Relaxed structures: F-43m BeTe(110) on I4/mmm Ba4As2O(001)

6 cells of BeTe(110) on 5 of Ba4As2O(001), with [1-10] along [2-10]; the film is strained by +1.7% and −4.1% in the plane and +0.1% along its normal. The learned potential PET-MAD placed the film on the substrate, for up to three pairs of terminations. DFT then relaxed up to 6 Å on each side of the interface, with the rest of the substrate held and the rest of the film rigid, and the same atoms of each slab alone.

The interface (30 As, 60 Ba, 60 Be, 15 O and 60 Te atoms), relaxed in r2SCAN+rVV10:
225
Lattice="5.1361 10.2722 0 -10.2722 5.1361 0 0 0 57.6" pbc="T T F"
Ba 0.001 0.014 6.513
Ba -5.135 5.15 6.513
Ba 0.001 5.15 6.513
Ba -5.135 10.286 6.513
Ba 0.001 10.286 6.513
As -2.571 2.566 7.245
As -7.707 7.702 7.245
As -2.571 7.702 7.245
As 2.565 7.702 7.245
As -2.571 12.838 7.245
O 0.003 0.004 9.077
O -5.133 5.14 9.077
O 0.003 5.14 9.077
O -5.133 10.276 9.077
O 0.003 10.276 9.077
Ba -5.139 2.574 9.492
Ba -0.003 2.574 9.492
Ba -7.707 5.139 9.489
Ba -2.571 5.139 9.489
Ba 2.565 5.139 9.489
Ba -5.139 7.71 9.492
Ba -0.003 7.71 9.492
Ba -2.571 10.275 9.489
Ba 2.565 10.275 9.489
Ba -5.139 12.846 9.492
As -2.568 2.568 11.982
As -7.704 7.704 11.982
As -2.568 7.704 11.982
As 2.568 7.704 11.982
As -2.568 12.84 11.982
Ba 0 0 12.661
Ba -5.136 5.136 12.661
Ba 0 5.136 12.661
Ba -5.136 10.272 12.661
Ba 0 10.272 12.661
Ba -2.568 2.568 15.242
Ba -7.704 7.704 15.242
Ba -2.568 7.704 15.242
Ba 2.568 7.704 15.242
Ba -2.568 12.84 15.242
As 0 0 15.921
As -5.136 5.136 15.921
As 0 5.136 15.921
As -5.136 10.272 15.921
As 0 10.272 15.921
Ba -5.136 2.568 18.262
O -2.568 2.568 18.262
Ba 0 2.568 18.262
Ba -7.704 5.136 18.262
Ba -2.568 5.136 18.262
Ba 2.568 5.136 18.262
O -7.704 7.704 18.262
Ba -5.136 7.704 18.262
O -2.568 7.704 18.262
Ba 0 7.704 18.262
O 2.568 7.704 18.262
Ba -2.568 10.272 18.262
Ba 2.568 10.272 18.262
Ba -5.136 12.84 18.262
O -2.568 12.84 18.262
As 0 0 20.604
As -5.136 5.136 20.604
As 0 5.136 20.604
As -5.136 10.272 20.604
As 0 10.272 20.604
Ba -2.568 2.568 21.282
Ba -7.704 7.704 21.282
Ba -2.568 7.704 21.282
Ba 2.568 7.704 21.282
Ba -2.568 12.84 21.282
Ba 0 0 23.864
Ba -5.136 5.136 23.864
Ba 0 5.136 23.864
Ba -5.136 10.272 23.864
Ba 0 10.272 23.864
As -2.568 2.568 24.542
As -7.704 7.704 24.542
As -2.568 7.704 24.542
As 2.568 7.704 24.542
As -2.568 12.84 24.542
O -0.016 5.111 26.508
Ba -2.529 10.269 26.727
Ba 2.558 5.164 26.822
Ba -5.132 7.701 26.792
Ba -5.102 12.867 26.87
Ba 0.039 2.597 27.004
Ba -7.681 5.14 27.038
Ba -0.038 7.616 27.029
Ba 2.543 10.195 26.97
O -5.109 10.296 26.96
Ba -2.508 5.134 27.144
Ba -5.145 2.576 27.151
O 0.008 10.242 27.235
O -0.002 0.01 27.363
O -5.1 5.151 27.432
As -7.612 7.829 29.13
As -2.73 7.82 29.116
As -2.616 12.785 29.176
As 2.561 7.582 29.288
As -2.492 2.383 29.425
Ba -4.944 10.331 29.659
Ba -0.347 10.041 29.899
Ba -5.123 5.545 30.006
Ba -5.159 15.278 29.964
Ba 1.1 5.031 30.699
Be -2.879 2.392 31.491
Te -2.728 4.47 32.747
Te -7.72 6.721 32.867
Te -0.774 7.704 32.888
Te 0.925 11.141 32.9
Te -6.033 10.144 32.997
Te -4.301 13.57 32.979
Be 1.22 8.857 33.369
Be -7.519 4.489 33.538
Be -4.07 11.34 33.543
Be -0.786 5.464 33.575
Be -5.811 7.879 33.553
Te -0.813 1.2 34.888
Te -5.882 3.735 35.047
Te 0.909 4.556 34.995
Be -3.717 4.778 34.96
Be -8.928 7.27 35.021
Te 2.686 8.045 35.044
Be -1.989 8.223 34.981
Te -2.427 10.582 35.038
Be -7.229 10.819 35.048
Be -0.243 11.664 34.961
Be -5.441 14.299 35.046
Te -4.162 7.154 35.061
Be -1.958 1.767 36.938
Te -2.484 4.144 36.989
Be -7.163 4.376 37.046
Be -0.336 5.214 37.033
Te -7.609 6.742 37.013
Te -0.765 7.586 37.005
Be -5.453 7.802 37.045
Be 1.393 8.661 37.027
Te -5.911 10.169 37.009
Te 0.963 11.026 37
Be -3.733 11.228 37.033
Te -4.183 13.588 37.024
Te -0.76 1.171 39.006
Te -5.896 3.739 39.006
Te 0.952 4.595 39.006
Be -3.73 4.794 39.007
Te -4.184 7.163 39.006
Be -8.866 7.362 39.007
Te 2.664 8.019 39.006
Be -2.018 8.218 39.007
Te -2.472 10.587 39.006
Be -7.154 10.786 39.007
Be -0.306 11.642 39.007
Be -5.442 14.21 39.007
Be -2.018 1.798 41.005
Te -2.472 4.167 41.004
Be -7.154 4.366 41.005
Be -0.306 5.222 41.005
Te -7.608 6.735 41.004
Te -0.76 7.591 41.004
Be -5.442 7.79 41.005
Be 1.406 8.646 41.005
Te -5.896 10.159 41.004
Te 0.952 11.015 41.004
Be -3.73 11.214 41.005
Te -4.184 13.583 41.004
Te -0.76 1.171 43.002
Te -5.896 3.739 43.002
Te 0.952 4.595 43.002
Be -3.73 4.794 43.004
Te -4.184 7.163 43.002
Be -8.866 7.362 43.004
Te 2.664 8.019 43.002
Be -2.018 8.218 43.004
Te -2.472 10.587 43.002
Be -7.154 10.786 43.004
Be -0.306 11.642 43.004
Be -5.442 14.21 43.004
Be -2.018 1.798 45.002
Te -2.472 4.167 45.001
Be -7.154 4.366 45.002
Be -0.306 5.222 45.002
Te -7.608 6.735 45.001
Te -0.76 7.591 45.001
Be -5.442 7.79 45.002
Be 1.406 8.646 45.002
Te -5.896 10.159 45.001
Te 0.952 11.015 45.001
Be -3.73 11.214 45.002
Te -4.184 13.583 45.001
Te -0.77 1.177 46.998
Te -5.906 3.745 46.998
Te 0.942 4.601 46.998
Be -3.739 4.801 46.973
Te -4.194 7.169 46.998
Be -8.875 7.369 46.973
Te 2.654 8.025 46.998
Be -2.027 8.225 46.973
Te -2.482 10.593 46.998
Be -7.163 10.793 46.973
Be -0.315 11.649 46.973
Be -5.451 14.217 46.973
Be -2.006 1.797 49.048
Te -2.466 4.168 48.96
Be -7.142 4.365 49.048
Be -0.294 5.221 49.048
Te -7.602 6.736 48.96
Te -0.754 7.592 48.96
Be -5.43 7.789 49.048
Be 1.418 8.645 49.048
Te -5.89 10.16 48.96
Te 0.958 11.016 48.96
Be -3.718 11.213 49.048
Te -4.178 13.584 48.96
Be 1.033 2.418 50.469
Be -4.104 4.986 50.469
Be 2.745 5.842 50.469
Be -2.392 8.41 50.469
Be 4.457 9.266 50.469
Be -0.68 11.834 50.469
Te -0.862 1.225 51.13
Te -5.998 3.793 51.13
Te 0.85 4.649 51.13
Te -4.286 7.217 51.13
Te 2.562 8.073 51.13
Te -2.574 10.641 51.13

The strained slab of F-43m BeTe(110) alone (60 Be and 60 Te atoms), relaxed in r2SCAN+rVV10:
120
Lattice="5.1361 10.2722 0 -10.2722 5.1361 0 0 0 32" pbc="T T F"
Te -2.593 4.22 6.872
Te -7.728 6.788 6.874
Te -0.882 7.644 6.873
Te -6.018 10.213 6.873
Te 0.828 11.066 6.875
Te -4.307 13.638 6.873
Be -2.412 1.987 7.535
Be -7.547 4.556 7.535
Be -0.697 5.412 7.535
Be -5.834 7.981 7.535
Be 1.014 8.834 7.537
Be -4.124 11.406 7.535
Te -0.773 1.172 9.043
Te -5.908 3.739 9.042
Te 0.939 4.594 9.042
Be -3.737 4.793 8.957
Te -4.196 7.163 9.042
Be -8.873 7.359 8.956
Te 2.651 8.018 9.043
Be -2.024 8.217 8.958
Te -2.486 10.588 9.041
Be -7.161 10.783 8.957
Be -0.314 11.64 8.958
Be -5.45 14.21 8.957
Be -2.043 1.802 11.031
Te -2.498 4.17 11.005
Be -7.178 4.37 11.031
Be -0.33 5.227 11.031
Te -7.634 6.738 11.005
Te -0.786 7.594 11.007
Be -5.466 7.794 11.031
Be 1.382 8.65 11.031
Te -5.921 10.162 11.005
Te 0.926 11.018 11.005
Be -3.755 11.219 11.031
Te -4.21 13.587 11.005
Te -0.776 1.168 13.003
Te -5.913 3.736 13.003
Te 0.936 4.592 13.003
Be -3.747 4.792 13.004
Te -4.2 7.16 13.003
Be -8.883 7.36 13.004
Te 2.648 8.016 13.003
Be -2.034 8.216 13.004
Te -2.488 10.584 13.003
Be -7.17 10.784 13.004
Be -0.322 11.64 13.004
Be -5.459 14.208 13.004
Be -2.034 1.796 15.003
Te -2.488 4.164 15.002
Be -7.17 4.364 15.003
Be -0.322 5.22 15.003
Te -7.625 6.732 15.002
Te -0.776 7.588 15.002
Be -5.459 7.788 15.003
Be 1.39 8.644 15.003
Te -5.913 10.156 15.002
Te 0.936 11.012 15.002
Be -3.746 11.212 15.003
Te -4.2 13.58 15.002
Te -0.776 1.168 17
Te -5.913 3.736 17
Te 0.936 4.592 17
Be -3.747 4.792 17.001
Te -4.2 7.16 17
Be -8.883 7.36 17.001
Te 2.648 8.016 17
Be -2.034 8.216 17.001
Te -2.488 10.584 17
Be -7.17 10.784 17.001
Be -0.322 11.64 17.001
Be -5.459 14.208 17.001
Be -2.034 1.796 18.999
Te -2.488 4.164 18.998
Be -7.17 4.364 18.999
Be -0.322 5.22 18.999
Te -7.625 6.732 18.998
Te -0.776 7.588 18.998
Be -5.459 7.788 18.999
Be 1.39 8.644 18.999
Te -5.913 10.156 18.998
Te 0.936 11.012 18.998
Be -3.746 11.212 18.999
Te -4.2 13.58 18.998
Te -0.786 1.174 20.995
Te -5.922 3.742 20.995
Te 0.926 4.598 20.995
Be -3.756 4.799 20.971
Te -4.21 7.166 20.995
Be -8.892 7.367 20.971
Te 2.638 8.022 20.995
Be -2.044 8.223 20.971
Te -2.498 10.59 20.995
Be -7.18 10.791 20.971
Be -0.332 11.647 20.971
Be -5.468 14.215 20.971
Be -2.023 1.795 23.045
Te -2.483 4.165 22.958
Be -7.159 4.363 23.045
Be -0.31 5.219 23.045
Te -7.619 6.733 22.958
Te -0.771 7.589 22.958
Be -5.447 7.787 23.045
Be 1.401 8.643 23.045
Te -5.907 10.157 22.958
Te 0.941 11.013 22.958
Be -3.735 11.211 23.045
Te -4.195 13.581 22.958
Be 1.016 2.415 24.466
Be -4.12 4.983 24.466
Be 2.728 5.839 24.466
Be -2.408 8.407 24.466
Be 4.44 9.263 24.466
Be -0.696 11.831 24.466
Te -0.878 1.222 25.128
Te -6.015 3.791 25.128
Te 0.834 4.647 25.128
Te -4.303 7.215 25.128
Te 2.546 8.071 25.128
Te -2.59 10.639 25.128
